Relaxed structures: Sc5C

In Sc5C, one C atom in 4 was replaced by B, O or P. All runs used one cell of 24 atoms, in which the atoms and the lattice relaxed.

Sc5C (R-3m), relaxed in r2SCAN+D3(BJ)-ATM:
{"group": "R-3m", "cell": {"a": 3.296, "c": 40.703}, "sites": [["C", "3b", 0, 0, 0.5], ["Sc", "3a", 0, 0, 0], ["Sc", "6c", 0, 0, 0.1969], ["Sc", "6c", 0, 0, 0.3984]]}

Sc5C (R-3m), relaxed in HSE06:
{"group": "R-3m", "cell": {"a": 3.313, "c": 40.931}, "sites": [["C", "3b", 0, 0, 0.5], ["Sc", "3a", 0, 0, 0], ["Sc", "6c", 0, 0, 0.1967], ["Sc", "6c", 0, 0, 0.3982]]}

Sc5C (R-3m), relaxed in HISS:
{"group": "R-3m", "cell": {"a": 3.319, "c": 40.988}, "sites": [["C", "3b", 0, 0, 0.5], ["Sc", "3a", 0, 0, 0], ["Sc", "6c", 0, 0, 0.1965], ["Sc", "6c", 0, 0, 0.3984]]}

B substituting for C in Sc5C (R-3m), 1 in 4, relaxed in r2SCAN:
{"group": "R-3m", "cell": {"a": 6.685, "c": 40.853}, "sites": [["B", "3a", 0, 0, 0], ["C", "9e", 0, 0.5, 0], ["Sc", "3b", 0, 0, 0.5], ["Sc", "6c", 0, 0, 0.1], ["Sc", "6c", 0, 0, 0.3037], ["Sc", "9d", 0, 0.5, 0.5], ["Sc", "18h", 0.0006, 0.5003, 0.1022], ["Sc", "18h", 0.0073, 0.5036, 0.3028]]}

B substituting for C in Sc5C (R-3m), 1 in 4, relaxed in PBEsol:
{"group": "R-3m", "cell": {"a": 6.573, "c": 40.368}, "sites": [["B", "3a", 0, 0, 0], ["C", "9e", 0, 0.5, 0], ["Sc", "3b", 0, 0, 0.5], ["Sc", "6c", 0, 0, 0.101], ["Sc", "6c", 0, 0, 0.3035], ["Sc", "9d", 0, 0.5, 0.5], ["Sc", "18h", 0.0006, 0.5003, 0.1027], ["Sc", "18h", 0.0082, 0.5041, 0.3023]]}

B substituting for C in Sc5C (R-3m), 1 in 4, relaxed in r2SCAN+D3(BJ)-ATM:
{"group": "R-3m", "cell": {"a": 6.656, "c": 40.624}, "sites": [["B", "3a", 0, 0, 0], ["C", "9e", 0, 0.5, 0], ["Sc", "3b", 0, 0, 0.5], ["Sc", "6c", 0, 0, 0.1], ["Sc", "6c", 0, 0, 0.3035], ["Sc", "9d", 0, 0.5, 0.5], ["Sc", "18h", 0.0004, 0.5002, 0.1021], ["Sc", "18h", 0.0073, 0.5037, 0.3026]]}

B substituting for C in Sc5C (R-3m), 1 in 4, relaxed in HSE06:
{"group": "R-3m", "cell": {"a": 6.694, "c": 40.883}, "sites": [["B", "3a", 0, 0, 0], ["C", "9e", 0, 0.5, 0], ["Sc", "3b", 0, 0, 0.5], ["Sc", "6c", 0, 0, 0.0982], ["Sc", "6c", 0, 0, 0.3035], ["Sc", "9d", 0, 0.5, 0.5], ["Sc", "18h", 0.002, 0.501, 0.1028], ["Sc", "18h", 0.0077, 0.5038, 0.3032]]}

B substituting for C in Sc5C (R-3m), 1 in 4, relaxed in HISS:
{"group": "R-3m", "cell": {"a": 6.707, "c": 40.927}, "sites": [["B", "3b", 0, 0, 0.5], ["C", "9d", 0, 0.5, 0.5], ["Sc", "3a", 0, 0, 0], ["Sc", "6c", 0, 0, 0.1964], ["Sc", "6c", 0, 0, 0.4021], ["Sc", "9e", 0, 0.5, 0], ["Sc", "18h", 0.0014, 0.5007, 0.6026], ["Sc", "18h", 0.0074, 0.5037, 0.8034]]}

O substituting for C in Sc5C (R-3m), 1 in 4, relaxed in r2SCAN:
{"group": "R-3m", "cell": {"a": 6.563, "c": 40.734}, "sites": [["C", "9d", 0, 0.5, 0.5], ["O", "3b", 0, 0, 0.5], ["Sc", "3a", 0, 0, 0], ["Sc", "6c", 0, 0, 0.1976], ["Sc", "6c", 0, 0, 0.3986], ["Sc", "9e", 0, 0.5, 0], ["Sc", "18h", 0.0009, 0.5004, 0.6012], ["Sc", "18h", 0.003, 0.5015, 0.8029]]}

O substituting for C in Sc5C (R-3m), 1 in 4, relaxed in PBEsol:
{"group": "R-3m", "cell": {"a": 6.46, "c": 40.266}, "sites": [["C", "9d", 0, 0.5, 0.5], ["O", "3b", 0, 0, 0.5], ["Sc", "3a", 0, 0, 0], ["Sc", "6c", 0, 0, 0.1979], ["Sc", "6c", 0, 0, 0.3981], ["Sc", "9e", 0, 0.5, 0], ["Sc", "18h", 0.001, 0.5005, 0.6017], ["Sc", "18h", 0.0023, 0.5012, 0.8027]]}

O substituting for C in Sc5C (R-3m), 1 in 4, relaxed in r2SCAN+D3(BJ)-ATM:
{"group": "R-3m", "cell": {"a": 6.535, "c": 40.515}, "sites": [["C", "9e", 0, 0.5, 0], ["O", "3a", 0, 0, 0], ["Sc", "3b", 0, 0, 0.5], ["Sc", "6c", 0, 0, 0.1014], ["Sc", "6c", 0, 0, 0.3022], ["Sc", "9d", 0, 0.5, 0.5], ["Sc", "18h", 0.0009, 0.5004, 0.1012], ["Sc", "18h", 0.0028, 0.5014, 0.3027]]}

O substituting for C in Sc5C (R-3m), 1 in 4, relaxed in HSE06:
{"group": "R-3m", "cell": {"a": 6.572, "c": 40.722}, "sites": [["C", "9d", 0, 0.5, 0.5], ["O", "3b", 0, 0, 0.5], ["Sc", "3a", 0, 0, 0], ["Sc", "6c", 0, 0, 0.1976], ["Sc", "6c", 0, 0, 0.3986], ["Sc", "9e", 0, 0.5, 0], ["Sc", "18h", 0.0009, 0.5005, 0.6014], ["Sc", "18h", 0.0041, 0.5021, 0.8029]]}

O substituting for C in Sc5C (R-3m), 1 in 4, relaxed in HISS:
{"group": "R-3m", "cell": {"a": 6.583, "c": 40.764}, "sites": [["C", "9d", 0, 0.5, 0.5], ["O", "3b", 0, 0, 0.5], ["Sc", "3a", 0, 0, 0], ["Sc", "6c", 0, 0, 0.1974], ["Sc", "6c", 0, 0, 0.3987], ["Sc", "9e", 0, 0.5, 0], ["Sc", "18h", 0.0011, 0.5006, 0.6014], ["Sc", "18h", 0.0047, 0.5023, 0.803]]}

P substituting for C in Sc5C (R-3m), 1 in 4, relaxed in r2SCAN:
{"group": "R-3m", "cell": {"a": 6.733, "c": 40.868}, "sites": [["C", "9e", 0, 0.5, 0], ["P", "3a", 0, 0, 0], ["Sc", "3b", 0, 0, 0.5], ["Sc", "6c", 0, 0, 0.1001], ["Sc", "6c", 0, 0, 0.3033], ["Sc", "9d", 0, 0.5, 0.5], ["Sc", "18h", 0.0012, 0.5006, 0.1026], ["Sc", "18h", 0.0258, 0.5129, 0.3012]]}

P substituting for C in Sc5C (R-3m), 1 in 4, relaxed in PBEsol:
{"group": "R-3m", "cell": {"a": 6.628, "c": 40.293}, "sites": [["C", "9e", 0, 0.5, 0], ["P", "3a", 0, 0, 0], ["Sc", "3b", 0, 0, 0.5], ["Sc", "6c", 0, 0, 0.1008], ["Sc", "6c", 0, 0, 0.3031], ["Sc", "9d", 0, 0.5, 0.5], ["Sc", "18h", 0.0012, 0.5006, 0.103], ["Sc", "18h", 0.0258, 0.5129, 0.3008]]}

P substituting for C in Sc5C (R-3m), 1 in 4, relaxed in r2SCAN+D3(BJ)-ATM:
{"group": "R-3m", "cell": {"a": 6.705, "c": 40.619}, "sites": [["C", "9d", 0, 0.5, 0.5], ["P", "3b", 0, 0, 0.5], ["Sc", "3a", 0, 0, 0], ["Sc", "6c", 0, 0, 0.1968], ["Sc", "6c", 0, 0, 0.4], ["Sc", "9e", 0, 0.5, 0], ["Sc", "18h", 0.001, 0.5005, 0.6026], ["Sc", "18h", 0.0257, 0.5128, 0.8011]]}

P substituting for C in Sc5C (R-3m), 1 in 4, relaxed in HSE06:
{"group": "R-3m", "cell": {"a": 6.742, "c": 40.832}, "sites": [["C", "9d", 0, 0.5, 0.5], ["P", "3b", 0, 0, 0.5], ["Sc", "3a", 0, 0, 0], ["Sc", "6c", 0, 0, 0.1967], ["Sc", "6c", 0, 0, 0.4016], ["Sc", "9e", 0, 0.5, 0], ["Sc", "18h", 0.001, 0.5005, 0.6034], ["Sc", "18h", 0.0265, 0.5132, 0.8015]]}

P substituting for C in Sc5C (R-3m), 1 in 4, relaxed in HISS:
{"group": "R-3m", "cell": {"a": 6.748, "c": 40.946}, "sites": [["C", "9d", 0, 0.5, 0.5], ["P", "3b", 0, 0, 0.5], ["Sc", "3a", 0, 0, 0], ["Sc", "6c", 0, 0, 0.1966], ["Sc", "6c", 0, 0, 0.4016], ["Sc", "9e", 0, 0.5, 0], ["Sc", "18h", 0.0006, 0.5003, 0.6034], ["Sc", "18h", 0.0267, 0.5134, 0.8017]]}
